Relaxed structures from a DFT study of interstitial O at the coincidence interface of tetragonal MoSi2(110) with N-terminated WC-type TaN(0001)

They can include metastable forms and reference structures, such as a clean host or a free molecule. Learned potentials proposed many of the starting structures, and made any amorphous part.

A periodic cell (Mo26N36OSi52Ta27), relaxed in r2SCAN with the first 30 atoms held:
142
Lattice="9.0347 0 0 4.4959 7.8367 0 0.5034 -0.3891 24.8409" pbc="T T T"
Ta 1.524 0.861 20.766
Ta 4.496 0.863 20.803
Ta 2.999 3.505 20.783
Ta 9.02 3.482 20.843
Ta 4.472 6.081 20.781
Ta 7.511 6.122 20.767
Ta 10.539 6.083 20.791
Ta 7.519 0.87 20.866
Ta 6.007 3.479 20.857
N 9.16 1.657 22.003
N 10.509 4.342 21.984
N 4.483 4.357 21.986
N 7.504 4.51 22
N 12.018 6.946 21.991
N 2.969 1.717 22.114
N 5.902 1.678 22.077
N 5.995 6.963 22.062
N 8.972 6.95 22.118
Mo 2.975 -0.02 23.654
Si 9.589 1.343 23.716
Si 7.448 5.036 23.714
Si 5.285 6.551 23.707
Si 5.327 1.342 23.775
Si 2.987 2.552 23.764
Si 9.707 6.548 23.767
Mo 9.79 3.927 23.936
Mo 7.496 -0.088 23.971
Mo 5.165 3.935 23.969
Si 11.974 5.192 24.121
Si 7.537 2.621 24.21
Si 3.578 1 1.238
Si 5.881 7.566 1.177
Si 8.136 0.983 1.297
Mo 5.842 2.312 1.341
Mo 10.386 2.321 1.263
Si 3.611 3.624 1.298
Si 10.352 4.922 1.345
Si 5.831 4.962 1.296
Mo 8.113 6.247 1.262
Mo 12.643 6.249 1.346
Si 10.368 7.561 1.299
Si 8.149 3.646 1.4
Mo 2.489 0.358 3.537
Si 9.281 1.666 3.543
Si 2.465 2.955 3.535
Si 7.005 5.602 3.539
Si 9.23 6.886 3.529
Mo 7.004 0.367 3.564
Si 4.744 1.665 3.57
Si 6.979 2.959 3.574
Mo 4.74 4.272 3.565
Mo 9.258 4.28 3.565
Si 11.536 5.6 3.557
Si 4.726 6.89 3.557
Si 3.603 0.996 5.81
Si 8.129 0.999 5.818
Mo 5.877 2.308 5.824
Mo 10.392 2.311 5.805
Si 3.626 3.627 5.806
Si 8.149 3.623 5.819
Si 5.858 4.922 5.796
Si 10.389 4.924 5.812
Mo 8.134 6.235 5.798
Mo 12.645 6.241 5.817
Si 5.874 7.547 5.819
Si 10.4 7.548 5.815
Si 2.464 2.935 8.043
Mo 4.744 4.289 8.05
Si 7.046 5.59 8.011
Mo 2.494 0.342 8.074
Mo 7.029 0.346 8.11
Si 9.277 1.64 8.098
Si 4.744 1.667 8.088
Si 7 2.964 8.065
Mo 9.283 4.267 8.059
Si 11.532 5.576 8.099
Si 4.743 6.881 8.115
Si 9.268 6.878 8.05
Mo 5.855 2.389 10.233
Si 3.548 3.526 10.188
Si 8.206 3.609 10.244
Si 5.984 5.029 10.18
Si 5.749 -0.161 10.266
Mo 10.391 2.269 10.32
Mo 12.672 6.141 10.324
Mo 8.171 6.216 10.267
Si 3.57 1.006 10.397
Si 10.423 4.799 10.396
Si 8.107 1.124 10.47
Si 5.95 7.491 10.468
O 5.88 4.174 11.679
Si 4.459 4.847 12.241
Si 6.397 1.082 12.257
Mo 10.725 6.38 12.299
Mo 8.802 -0.037 12.594
Si 8.082 5.743 12.646
Si 10.559 2.624 12.84
N 10.518 4.241 13.733
N 6.001 1.72 13.809
N 2.832 1.848 13.799
N 9.129 1.799 13.758
N 7.587 4.49 13.788
N 9.032 6.865 13.766
N 5.93 6.983 13.842
N 4.447 4.372 13.856
N 11.963 6.932 13.927
Ta 4.45 0.892 14.997
Ta 6.019 3.494 15.013
Ta 1.481 0.836 15.076
Ta 7.547 0.92 15.084
Ta 3.008 3.494 15.091
Ta 8.969 3.532 15.055
Ta 10.5 6.05 15.114
Ta 4.492 6.105 15.103
Ta 7.466 6.146 15.115
N 3 1.743 16.521
N 6.001 1.742 16.489
N 10.503 4.348 16.526
N 4.513 4.358 16.524
N 7.502 4.368 16.518
N 9.007 6.986 16.515
N 9.008 1.743 16.55
N 5.972 6.968 16.565
N 12.013 6.986 16.558
Ta 1.491 0.876 17.938
Ta 4.505 0.878 17.922
Ta 2.996 3.482 17.933
Ta 6.004 3.485 17.931
Ta 9.008 3.482 17.944
Ta 4.485 6.096 17.947
Ta 7.499 6.101 17.945
Ta 10.509 6.104 17.948
Ta 7.51 0.877 17.955
N 3.005 1.754 19.337
N 4.502 4.349 19.331
N 10.515 4.352 19.334
N 5.986 6.965 19.333
N 9.018 6.973 19.342
N 12.015 6.971 19.342
N 6.004 1.745 19.371
N 9.025 1.746 19.357
N 7.507 4.356 19.352

A periodic cell (Mo26N36OSi52Ta27), relaxed in r2SCAN with the first 30 atoms held:
142
Lattice="9.0347 0 0 4.4959 7.8367 0 0.5034 -0.3891 24.8409" pbc="T T T"
Ta 1.524 0.861 20.766
Ta 4.496 0.863 20.803
Ta 2.999 3.505 20.783
Ta 9.02 3.482 20.843
Ta 4.472 6.081 20.781
Ta 7.511 6.122 20.767
Ta 10.539 6.083 20.791
Ta 7.519 0.87 20.866
Ta 6.007 3.479 20.857
N 9.16 1.657 22.003
N 10.509 4.342 21.984
N 4.483 4.357 21.986
N 7.504 4.51 22
N 12.018 6.946 21.991
N 2.969 1.717 22.114
N 5.902 1.678 22.077
N 5.995 6.963 22.062
N 8.972 6.95 22.118
Mo 2.975 -0.02 23.654
Si 9.589 1.343 23.716
Si 7.448 5.036 23.714
Si 5.285 6.551 23.707
Si 5.327 1.342 23.775
Si 2.987 2.552 23.764
Si 9.707 6.548 23.767
Mo 9.79 3.927 23.936
Mo 7.496 -0.088 23.971
Mo 5.165 3.935 23.969
Si 11.974 5.192 24.121
Si 7.537 2.621 24.21
Si 3.571 0.991 1.235
Si 5.873 7.557 1.176
Si 8.129 0.974 1.297
Mo 5.835 2.303 1.339
Mo 10.379 2.312 1.26
Si 3.604 3.615 1.296
Si 10.345 4.914 1.345
Si 5.824 4.954 1.297
Mo 8.106 6.237 1.261
Mo 12.634 6.24 1.347
Si 10.359 7.552 1.298
Si 8.142 3.637 1.402
Mo 2.473 0.341 3.533
Si 9.265 1.649 3.538
Si 2.45 2.939 3.532
Si 6.99 5.584 3.54
Si 9.214 6.868 3.533
Mo 6.988 0.35 3.563
Si 4.73 1.648 3.566
Si 6.965 2.943 3.575
Mo 4.726 4.255 3.564
Mo 9.243 4.263 3.566
Si 11.518 5.582 3.558
Si 4.709 6.871 3.556
Si 3.584 0.97 5.805
Si 8.107 0.975 5.817
Mo 5.858 2.284 5.821
Mo 10.368 2.287 5.796
Si 3.604 3.604 5.796
Si 8.128 3.601 5.822
Si 5.838 4.896 5.805
Si 10.364 4.898 5.828
Mo 8.112 6.207 5.802
Mo 12.621 6.214 5.817
Si 5.85 7.519 5.801
Si 10.379 7.523 5.816
Mo 2.463 0.307 8.045
Si 2.427 2.891 8.017
Mo 4.712 4.255 8.048
Si 7.003 5.556 8.034
Mo 7.003 0.313 8.11
Si 4.725 1.641 8.068
Si 9.248 1.613 8.09
Si 6.983 2.94 8.077
Mo 9.253 4.233 8.08
Si 11.513 5.546 8.117
Si 9.245 6.842 8.056
Si 4.722 6.853 8.098
Mo 5.816 2.343 10.225
Si 3.463 3.521 10.17
Si 5.966 4.916 10.203
Si 3.524 0.903 10.267
Mo 10.358 2.237 10.311
Mo 12.684 6.136 10.324
Mo 8.139 6.179 10.268
Si 10.21 7.64 10.318
Si 8.068 1.109 10.392
Si 8.123 3.603 10.351
Si 10.399 4.773 10.418
Si 5.924 7.45 10.477
O 4.246 3.164 11.666
Si 4.379 4.736 12.225
Si 6.483 1.096 12.259
Mo 10.77 6.343 12.312
Mo 8.796 0.003 12.537
Si 8.053 5.775 12.646
Si 10.554 2.617 12.836
N 10.534 4.259 13.719
N 6.016 1.727 13.803
N 9.138 1.812 13.761
N 2.833 1.871 13.814
N 7.571 4.505 13.768
N 9.049 6.876 13.755
N 4.526 4.465 13.876
N 12.005 6.947 13.924
N 5.936 7.015 13.86
Ta 4.466 0.909 14.992
Ta 6.042 3.507 15.014
Ta 8.98 3.549 15.048
Ta 1.501 0.853 15.079
Ta 7.562 0.932 15.087
Ta 3.043 3.522 15.076
Ta 4.516 6.139 15.121
Ta 10.52 6.064 15.111
Ta 7.484 6.166 15.117
N 3.018 1.76 16.521
N 6.015 1.753 16.491
N 4.533 4.372 16.529
N 7.516 4.377 16.516
N 10.52 4.36 16.517
N 9.023 6.998 16.514
N 9.023 1.759 16.55
N 5.995 6.983 16.577
N 12.023 6.999 16.562
Ta 1.503 0.888 17.941
Ta 4.516 0.888 17.922
Ta 3.008 3.492 17.93
Ta 6.015 3.493 17.933
Ta 9.019 3.493 17.941
Ta 7.511 6.11 17.946
Ta 10.52 6.114 17.946
Ta 7.52 0.887 17.956
Ta 4.497 6.106 17.952
N 3.012 1.76 19.336
N 4.508 4.354 19.332
N 10.522 4.357 19.333
N 5.993 6.97 19.335
N 9.025 6.978 19.342
N 12.019 6.978 19.344
N 6.009 1.749 19.372
N 9.031 1.753 19.358
N 7.514 4.361 19.352

A periodic cell (Mo26N36OSi52Ta27), relaxed in r2SCAN with the first 30 atoms held:
142
Lattice="9.0347 0 0 4.4959 7.8367 0 0.5034 -0.3891 24.8409" pbc="T T T"
Ta 1.524 0.861 20.766
Ta 4.496 0.863 20.803
Ta 2.999 3.505 20.783
Ta 9.02 3.482 20.843
Ta 4.472 6.081 20.781
Ta 7.511 6.122 20.767
Ta 10.539 6.083 20.791
Ta 7.519 0.87 20.866
Ta 6.007 3.479 20.857
N 9.16 1.657 22.003
N 10.509 4.342 21.984
N 4.483 4.357 21.986
N 7.504 4.51 22
N 12.018 6.946 21.991
N 2.969 1.717 22.114
N 5.902 1.678 22.077
N 5.995 6.963 22.062
N 8.972 6.95 22.118
Mo 2.975 -0.02 23.654
Si 9.589 1.343 23.716
Si 7.448 5.036 23.714
Si 5.285 6.551 23.707
Si 5.327 1.342 23.775
Si 2.987 2.552 23.764
Si 9.707 6.548 23.767
Mo 9.79 3.927 23.936
Mo 7.496 -0.088 23.971
Mo 5.165 3.935 23.969
Si 11.974 5.192 24.121
Si 7.537 2.621 24.21
Si 3.565 1.01 1.234
Si 5.868 7.575 1.175
Si 8.124 0.992 1.296
Mo 5.828 2.32 1.334
Mo 10.372 2.331 1.255
Si 3.598 3.632 1.296
Si 10.339 4.932 1.343
Si 5.819 4.971 1.295
Mo 8.099 6.256 1.255
Mo 12.63 6.259 1.341
Si 10.353 7.569 1.296
Si 8.134 3.656 1.399
Mo 2.464 0.377 3.525
Si 9.256 1.684 3.538
Si 2.44 2.974 3.531
Si 6.978 5.618 3.538
Si 4.702 6.907 3.549
Si 9.202 6.902 3.529
Mo 6.978 0.383 3.554
Si 4.719 1.683 3.564
Si 6.953 2.978 3.571
Mo 4.715 4.29 3.556
Mo 9.23 4.296 3.557
Si 11.507 5.616 3.551
Si 3.57 1.023 5.803
Si 8.092 1.027 5.807
Mo 5.839 2.337 5.805
Mo 10.356 2.338 5.792
Si 8.108 3.649 5.816
Si 3.59 3.654 5.805
Si 5.822 4.946 5.805
Si 10.346 4.945 5.81
Mo 8.094 6.257 5.792
Mo 12.609 6.262 5.794
Si 5.842 7.572 5.798
Si 10.36 7.573 5.805
Si 9.219 6.91 8.046
Mo 2.455 0.376 8.051
Mo 6.97 0.393 8.065
Si 4.701 1.701 8.075
Si 9.226 1.677 8.078
Si 2.417 2.967 8.051
Si 6.954 3 8.072
Mo 4.699 4.312 8.05
Mo 9.225 4.291 8.06
Si 6.984 5.617 8.05
Si 11.466 5.609 8.058
Si 4.716 6.935 8.056
Mo 5.791 2.413 10.239
Si 3.489 3.554 10.241
Mo 12.624 6.239 10.151
Si 5.719 -0.144 10.274
Mo 10.331 2.297 10.312
Si 8.115 3.656 10.326
Si 5.932 5 10.275
Mo 8.128 6.248 10.277
Si 3.523 1.015 10.357
Si 8.046 1.16 10.389
Si 10.371 4.838 10.35
Si 5.912 7.527 10.414
Si 4.641 4.349 12.148
O 3.691 5.786 12.109
Si 6.419 1.13 12.253
Mo 10.741 6.408 12.292
Mo 8.717 -0.042 12.491
Si 7.993 5.789 12.653
Si 10.55 2.603 12.839
N 10.545 4.22 13.736
N 6.02 1.702 13.838
N 2.843 1.831 13.801
N 9.153 1.776 13.765
N 7.579 4.48 13.776
N 9.048 6.852 13.753
N 5.923 6.969 13.839
N 4.589 4.292 13.856
N 11.972 7.006 13.969
Ta 4.466 0.871 15.006
Ta 6.062 3.467 15.044
Ta 1.513 0.805 15.072
Ta 7.568 0.926 15.108
Ta 3.054 3.486 15.068
Ta 8.989 3.52 15.053
Ta 10.529 6.034 15.116
Ta 4.514 6.089 15.09
Ta 7.49 6.132 15.128
N 3.021 1.733 16.521
N 6.022 1.726 16.516
N 4.537 4.342 16.527
N 10.525 4.337 16.525
N 7.527 4.359 16.532
N 9.028 6.972 16.518
N 9.033 1.742 16.553
N 5.994 6.956 16.563
N 12.025 6.978 16.567
Ta 1.505 0.87 17.938
Ta 4.519 0.87 17.927
Ta 3.012 3.476 17.929
Ta 6.019 3.477 17.942
Ta 9.025 3.479 17.945
Ta 4.498 6.09 17.943
Ta 7.514 6.094 17.949
Ta 10.524 6.096 17.948
Ta 7.526 0.869 17.964
N 3.012 1.751 19.338
N 4.509 4.347 19.332
N 10.525 4.348 19.334
N 5.992 6.959 19.334
N 9.027 6.968 19.345
N 12.023 6.964 19.344
N 6.011 1.739 19.377
N 9.036 1.744 19.36
N 7.517 4.353 19.356

A periodic cell (Mo26N36OSi52Ta27), relaxed in r2SCAN with the first 30 atoms held:
142
Lattice="9.0347 0 0 4.4959 7.8367 0 0.5034 -0.3891 24.8409" pbc="T T T"
Ta 1.524 0.861 20.766
Ta 4.496 0.863 20.803
Ta 2.999 3.505 20.783
Ta 9.02 3.482 20.843
Ta 4.472 6.081 20.781
Ta 7.511 6.122 20.767
Ta 10.539 6.083 20.791
Ta 7.519 0.87 20.866
Ta 6.007 3.479 20.857
N 9.16 1.657 22.003
N 10.509 4.342 21.984
N 4.483 4.357 21.986
N 7.504 4.51 22
N 12.018 6.946 21.991
N 2.969 1.717 22.114
N 5.902 1.678 22.077
N 5.995 6.963 22.062
N 8.972 6.95 22.118
Mo 2.975 -0.02 23.654
Si 9.589 1.343 23.716
Si 7.448 5.036 23.714
Si 5.285 6.551 23.707
Si 5.327 1.342 23.775
Si 2.987 2.552 23.764
Si 9.707 6.548 23.767
Mo 9.79 3.927 23.936
Mo 7.496 -0.088 23.971
Mo 5.165 3.935 23.969
Si 11.974 5.192 24.121
Si 7.537 2.621 24.21
Si 3.562 1.016 1.241
Si 5.865 7.582 1.179
Si 8.12 0.998 1.301
Mo 5.826 2.328 1.342
Mo 10.369 2.337 1.266
Si 3.596 3.639 1.3
Si 10.336 4.939 1.347
Si 5.815 4.977 1.298
Mo 8.097 6.264 1.264
Mo 12.626 6.264 1.349
Si 10.352 7.576 1.3
Si 8.131 3.663 1.403
Mo 2.459 0.388 3.542
Si 9.251 1.695 3.549
Si 2.434 2.984 3.539
Si 6.974 5.631 3.543
Si 9.199 6.915 3.534
Mo 6.973 0.396 3.57
Si 4.714 1.695 3.574
Si 6.947 2.988 3.58
Mo 4.71 4.301 3.569
Mo 9.226 4.309 3.569
Si 11.504 5.629 3.561
Si 4.695 6.919 3.561
Si 3.561 1.04 5.817
Si 8.082 1.042 5.826
Mo 5.833 2.351 5.832
Mo 10.347 2.354 5.811
Si 3.58 3.669 5.81
Si 8.104 3.665 5.825
Si 5.814 4.963 5.805
Si 10.343 4.966 5.821
Mo 8.089 6.277 5.805
Mo 12.6 6.282 5.822
Si 5.83 7.591 5.82
Si 10.353 7.589 5.823
Si 6.999 5.65 8.021
Mo 2.437 0.401 8.075
Mo 6.961 0.405 8.12
Si 4.689 1.729 8.106
Si 9.218 1.699 8.095
Si 2.411 2.994 8.064
Si 6.941 3.02 8.083
Mo 4.676 4.337 8.057
Mo 9.223 4.322 8.067
Si 11.464 5.628 8.103
Si 4.674 6.942 8.107
Si 9.209 6.934 8.07
Si 5.862 5.123 10.124
Si 5.659 -0.11 10.312
Mo 10.337 2.328 10.317
Mo 5.81 2.462 10.271
Si 3.495 3.585 10.263
Si 8.149 3.677 10.272
Mo 12.575 6.24 10.307
Mo 8.072 6.276 10.284
Si 3.497 1.051 10.4
Si 8.048 1.193 10.446
Si 10.323 4.875 10.427
Si 5.861 7.571 10.423
O 5.885 4.519 11.8
Si 4.264 4.819 12.247
Si 6.401 1.1 12.274
Mo 10.63 6.423 12.344
Mo 8.713 -0.012 12.54
Si 7.191 5.653 12.583
Si 10.58 2.614 12.846
N 9.16 1.754 13.74
N 10.534 4.231 13.737
N 6.069 6.779 13.676
N 6.026 1.725 13.835
N 2.871 1.818 13.779
N 7.536 4.444 13.816
N 9.135 6.93 13.842
N 4.426 4.335 13.862
N 11.989 6.912 13.927
Ta 1.532 0.795 15.049
Ta 4.474 0.876 15
Ta 6.022 3.47 15.036
Ta 8.983 3.509 15.042
Ta 7.593 0.901 15.075
Ta 3.001 3.47 15.106
Ta 10.528 6.027 15.113
Ta 4.522 6.071 15.08
Ta 7.578 6.112 15.122
N 3.003 1.719 16.52
N 6.023 1.725 16.499
N 9.039 1.725 16.534
N 4.523 4.345 16.524
N 7.523 4.345 16.527
N 10.513 4.326 16.538
N 6.01 6.943 16.53
N 9.042 6.975 16.536
N 12.046 6.967 16.554
Ta 1.506 0.859 17.925
Ta 4.521 0.865 17.928
Ta 3.005 3.469 17.937
Ta 6.018 3.473 17.938
Ta 9.023 3.468 17.941
Ta 4.506 6.085 17.936
Ta 7.518 6.089 17.944
Ta 7.528 0.863 17.951
Ta 10.529 6.09 17.95
N 3.011 1.745 19.336
N 4.51 4.345 19.332
N 10.523 4.344 19.336
N 5.996 6.957 19.327
N 9.028 6.965 19.345
N 12.027 6.963 19.34
N 6.014 1.736 19.373
N 9.035 1.736 19.354
N 7.517 4.349 19.354

A periodic cell (Mo26N36Si52Ta27), relaxed in r2SCAN with the first 30 atoms held:
141
Lattice="9.0347 0 0 4.4959 7.8367 0 0.5034 -0.3891 24.8409" pbc="T T T"
Ta 1.524 0.861 20.766
Ta 4.496 0.863 20.803
Ta 2.999 3.505 20.783
Ta 9.02 3.482 20.843
Ta 4.472 6.081 20.781
Ta 7.511 6.122 20.767
Ta 10.539 6.083 20.791
Ta 7.519 0.87 20.866
Ta 6.007 3.479 20.857
N 9.16 1.657 22.003
N 10.509 4.342 21.984
N 4.483 4.357 21.986
N 7.504 4.51 22
N 12.018 6.946 21.991
N 2.969 1.717 22.114
N 5.902 1.678 22.077
N 5.995 6.963 22.062
N 8.972 6.95 22.118
Mo 2.975 -0.02 23.654
Si 9.589 1.343 23.716
Si 7.448 5.036 23.714
Si 5.285 6.551 23.707
Si 5.327 1.342 23.775
Si 2.987 2.552 23.764
Si 9.707 6.548 23.767
Mo 9.79 3.927 23.936
Mo 7.496 -0.088 23.971
Mo 5.165 3.935 23.969
Si 11.974 5.192 24.121
Si 7.537 2.621 24.21
Si 5.86 7.579 1.188
Si 3.557 1.014 1.252
Si 8.115 0.996 1.31
Mo 5.822 2.326 1.345
Mo 10.364 2.336 1.27
Si 3.591 3.637 1.308
Si 5.81 4.975 1.308
Mo 8.092 6.261 1.269
Si 10.346 7.574 1.308
Si 8.125 3.661 1.413
Si 10.332 4.937 1.355
Mo 12.62 6.262 1.355
Mo 2.448 0.384 3.55
Mo 6.962 0.391 3.577
Si 4.704 1.691 3.587
Si 9.24 1.692 3.562
Si 2.425 2.982 3.555
Si 6.938 2.986 3.594
Mo 4.7 4.297 3.578
Mo 9.216 4.306 3.58
Si 6.963 5.626 3.561
Si 11.492 5.624 3.578
Si 4.684 6.913 3.578
Si 9.188 6.91 3.552
Si 3.546 1.034 5.831
Si 8.068 1.035 5.841
Mo 5.819 2.346 5.838
Mo 10.333 2.35 5.822
Si 3.568 3.666 5.837
Si 8.088 3.663 5.848
Si 5.799 4.958 5.837
Mo 8.071 6.269 5.825
Mo 12.583 6.276 5.833
Si 5.812 7.582 5.839
Si 10.337 7.582 5.84
Si 10.326 4.961 5.855
Mo 2.414 0.394 8.084
Mo 6.944 0.394 8.118
Si 4.67 1.716 8.108
Si 9.196 1.694 8.105
Si 2.391 2.99 8.087
Si 6.929 3.016 8.108
Mo 4.663 4.331 8.081
Mo 9.202 4.313 8.102
Si 6.96 5.643 8.08
Si 4.656 6.925 8.142
Si 9.188 6.923 8.095
Si 11.46 5.624 8.152
Si 5.649 -0.122 10.331
Mo 10.305 2.324 10.333
Mo 5.751 2.446 10.26
Si 3.465 3.603 10.297
Si 5.925 5.009 10.283
Mo 8.06 6.28 10.315
Si 3.481 1.048 10.387
Si 8.011 1.195 10.41
Si 8.093 3.683 10.385
Mo 12.605 6.237 10.354
Si 5.853 7.571 10.416
Si 10.309 4.868 10.45
Si 4.665 4.477 12.118
Si 6.384 1.171 12.264
Mo 10.65 6.429 12.348
Mo 8.697 0.004 12.506
Si 7.061 5.715 12.568
Si 10.578 2.62 12.837
N 9.156 1.769 13.744
N 10.54 4.24 13.726
N 6.05 6.827 13.697
N 2.876 1.827 13.772
N 4.522 4.338 13.824
N 7.48 4.469 13.777
N 9.165 6.954 13.843
N 6.04 1.719 13.86
N 12.02 6.911 13.902
Ta 1.537 0.806 15.047
Ta 4.484 0.878 15.003
Ta 6.041 3.464 15.044
Ta 8.985 3.516 15.025
Ta 7.604 0.9 15.081
Ta 3.031 3.483 15.071
Ta 10.546 6.031 15.104
Ta 4.533 6.075 15.066
Ta 7.586 6.125 15.099
N 3.01 1.731 16.512
N 6.033 1.724 16.51
N 9.048 1.733 16.53
N 4.536 4.347 16.511
N 10.526 4.33 16.523
N 7.531 4.351 16.518
N 6.019 6.95 16.525
N 9.048 6.978 16.532
N 12.05 6.969 16.547
Ta 1.512 0.864 17.923
Ta 4.526 0.868 17.927
Ta 3.011 3.473 17.926
Ta 6.026 3.475 17.937
Ta 9.03 3.474 17.934
Ta 4.512 6.089 17.929
Ta 7.524 6.093 17.937
Ta 10.534 6.093 17.945
Ta 7.534 0.866 17.952
N 3.014 1.749 19.334
N 4.512 4.347 19.329
N 10.528 4.346 19.331
N 5.999 6.958 19.324
N 9.031 6.966 19.342
N 12.031 6.963 19.338
N 6.017 1.737 19.373
N 9.039 1.74 19.352
N 7.522 4.352 19.351

A periodic cell (Mo26N36OSi52Ta27), relaxed in r2SCAN with the first 30 atoms held:
142
Lattice="9.0347 0 0 4.4959 7.8367 0 0.5034 -0.3891 24.8409" pbc="T T T"
Ta 1.524 0.861 20.766
Ta 4.496 0.863 20.803
Ta 2.999 3.505 20.783
Ta 9.02 3.482 20.843
Ta 4.472 6.081 20.781
Ta 7.511 6.122 20.767
Ta 10.539 6.083 20.791
Ta 7.519 0.87 20.866
Ta 6.007 3.479 20.857
N 9.16 1.657 22.003
N 10.509 4.342 21.984
N 4.483 4.357 21.986
N 7.504 4.51 22
N 12.018 6.946 21.991
N 2.969 1.717 22.114
N 5.902 1.678 22.077
N 5.995 6.963 22.062
N 8.972 6.95 22.118
Mo 2.975 -0.02 23.654
Si 9.589 1.343 23.716
Si 7.448 5.036 23.714
Si 5.285 6.551 23.707
Si 5.327 1.342 23.775
Si 2.987 2.552 23.764
Si 9.707 6.548 23.767
Mo 9.79 3.927 23.936
Mo 7.496 -0.088 23.971
Mo 5.165 3.935 23.969
Si 11.974 5.192 24.121
Si 7.537 2.621 24.21
Si 3.568 1.024 1.236
Si 5.871 7.589 1.174
Si 8.126 1.005 1.298
Mo 5.833 2.335 1.344
Mo 10.376 2.345 1.267
Si 3.602 3.647 1.299
Si 10.341 4.946 1.345
Si 5.822 4.984 1.294
Mo 8.103 6.272 1.265
Mo 12.633 6.272 1.348
Si 10.358 7.583 1.299
Si 8.138 3.672 1.4
Mo 2.471 0.402 3.54
Si 9.263 1.71 3.542
Si 2.445 2.999 3.535
Si 6.987 5.646 3.538
Si 9.211 6.928 3.529
Mo 6.986 0.409 3.568
Si 4.729 1.71 3.57
Si 6.96 3.003 3.576
Mo 4.721 4.316 3.569
Mo 9.238 4.324 3.57
Si 11.515 5.643 3.558
Si 4.706 6.932 3.555
Si 3.579 1.062 5.796
Si 8.1 1.063 5.817
Mo 5.853 2.373 5.83
Mo 10.363 2.376 5.809
Si 3.598 3.694 5.807
Si 8.122 3.688 5.827
Si 5.83 4.982 5.798
Si 10.357 4.986 5.825
Mo 8.108 6.296 5.803
Mo 12.615 6.303 5.825
Si 5.846 7.611 5.809
Si 10.375 7.612 5.817
Si 2.428 3.019 8.041
Si 7.006 5.682 8.011
Si 9.232 6.957 8.048
Mo 2.464 0.43 8.052
Mo 6.983 0.446 8.123
Si 9.237 1.731 8.092
Si 4.708 1.752 8.075
Si 6.967 3.051 8.087
Mo 9.24 4.343 8.089
Mo 4.721 4.359 8.062
Si 11.498 5.665 8.124
Si 4.706 6.956 8.097
Si 3.491 3.653 10.185
Si 5.995 5.074 10.196
Si 5.717 -0.098 10.275
Mo 10.355 2.358 10.314
Mo 5.772 2.503 10.31
Si 8.135 3.717 10.343
Mo 8.127 6.316 10.262
Mo 12.636 6.279 10.293
Si 5.931 7.643 10.338
Si 3.531 1.079 10.361
Si 10.406 4.881 10.421
Si 8.084 1.201 10.456
O 5.153 5.441 11.683
Si 6.411 1.126 12.261
Si 5.055 3.872 12.291
Mo 10.713 6.442 12.281
Mo 8.798 -0.05 12.552
Si 8.061 5.781 12.635
Si 10.569 2.601 12.849
N 9.131 1.743 13.748
N 10.529 4.198 13.748
N 7.561 4.469 13.732
N 6.014 1.671 13.848
N 2.849 1.805 13.792
N 4.483 4.246 13.837
N 9.041 6.836 13.774
N 5.914 6.982 13.85
N 11.995 6.89 13.889
Ta 4.461 0.842 15.017
Ta 6.045 3.444 15.043
Ta 8.977 3.494 15.047
Ta 1.5 0.808 15.088
Ta 7.564 0.865 15.09
Ta 3.019 3.446 15.096
Ta 4.516 6.042 15.063
Ta 10.524 6.006 15.099
Ta 7.468 6.117 15.111
N 3.012 1.715 16.527
N 6.016 1.708 16.506
N 9.02 1.72 16.544
N 4.527 4.32 16.522
N 7.515 4.341 16.516
N 10.509 4.319 16.522
N 12.026 6.95 16.545
N 9.017 6.955 16.514
N 5.984 6.938 16.557
Ta 1.497 0.856 17.94
Ta 4.513 0.855 17.929
Ta 3.003 3.462 17.935
Ta 6.013 3.462 17.941
Ta 9.016 3.464 17.941
Ta 4.494 6.074 17.937
Ta 7.507 6.08 17.944
Ta 10.517 6.082 17.942
Ta 7.52 0.854 17.956
N 3.01 1.743 19.339
N 4.506 4.339 19.331
N 10.518 4.341 19.333
N 5.988 6.95 19.331
N 9.024 6.959 19.342
N 12.02 6.955 19.338
N 6.01 1.73 19.374
N 9.028 1.734 19.357
N 7.513 4.345 19.353
